Relaxed surfaces of Gd4PdRu3 (Im-3m)

Miller indices refer to the conventional cell with roughly a = 6.9 Å. A slab's termination, or an adsorbate's site, needn't be the most stable one. Unless it was free, the lattice is the bulk crystal's, which may come from another functional.

A (110) slab (8 Gd, 2 Pd and 6 Ru atoms, net moment 56.7 μB), relaxed in RPBE with the first 8 atoms held:
16
Lattice="6.0431 0 0 -2.0144 5.6975 0 0 0 22.8213" pbc="T T F"
Gd 1.007 1.424 10.177
Ru 4.029 1.424 10.177
Ru 0 4.273 10.177
Gd 3.022 4.273 10.177
Pd 0 0 12.644
Gd 3.022 0 12.644
Gd -1.007 2.849 12.644
Ru 2.014 2.849 12.644
Gd 3.022 0 7.778
Gd -1.007 2.849 7.778
Pd 2.014 2.849 7.816
Ru 0 0 8.025
Ru 3.9 1.515 14.868
Ru 0.129 4.182 14.868
Gd 1.044 1.477 15.155
Gd 2.984 4.22 15.155

A (110) slab (8 Gd, 2 Pd and 6 Ru atoms, net moment 56.6 μB), relaxed in RPBE with the first 8 atoms held:
16
Lattice="6.0431 0 0 -2.0144 5.6975 0 0 0 22.8213" pbc="T T F"
Gd 3.022 0 6.528
Gd -1.007 2.849 6.528
Pd 2.014 2.849 6.566
Ru 0 0 6.775
Gd 1.007 1.424 8.927
Ru 4.029 1.424 8.927
Ru 0 4.273 8.927
Gd 3.022 4.273 8.927
Gd 3.022 0 11.4
Gd -1.007 2.849 11.4
Pd 0 0 11.535
Ru 2.014 2.849 11.47
Ru 3.902 1.514 13.633
Ru 0.127 4.184 13.633
Gd 1.049 1.484 13.949
Gd 2.979 4.213 13.949

A (110) slab (8 Gd, 2 Pd and 6 Ru atoms, net moment 56.6 μB), relaxed in RPBE with the first 8 atoms held:
16
Lattice="6.0431 0 0 -2.0144 5.6975 0 0 0 22.8213" pbc="T T F"
Gd 1.044 1.477 6.417
Gd 2.984 4.22 6.417
Ru 3.9 1.515 6.703
Ru 0.129 4.182 6.703
Pd 0 0 8.927
Gd 3.022 0 8.927
Gd -1.007 2.849 8.927
Ru 2.014 2.849 8.927
Gd 1.007 1.424 11.395
Gd 3.022 4.273 11.395
Ru 4.024 1.428 11.536
Ru 0.005 4.27 11.536
Ru 0 0 13.544
Pd 2.014 2.849 13.764
Gd 3.022 0 13.855
Gd -1.007 2.849 13.855

A (110) slab with N added as an adsorbate (8 Gd, 1 N, 2 Pd and 6 Ru atoms, net moment 56.6 μB), relaxed in RPBE with the first 8 atoms held:
17
Lattice="6.0431 0 0 -2.0144 5.6975 0 0 0 22.8213" pbc="T T F"
Gd 3.022 0 6.528
Gd -1.007 2.849 6.528
Pd 2.014 2.849 6.566
Ru 0 0 6.775
Gd 1.007 1.424 8.927
Ru 4.029 1.424 8.927
Ru 0 4.273 8.927
Gd 3.022 4.273 8.927
Gd 3.021 0 11.33
Gd -1.007 2.849 11.431
Ru 2.014 2.848 11.507
Pd 6.042 0 11.56
Ru 3.874 1.34 13.782
Ru 0.156 4.357 13.78
Gd 1.032 1.441 14.033
N -1.007 2.849 14.043
Gd 2.996 4.254 14.032
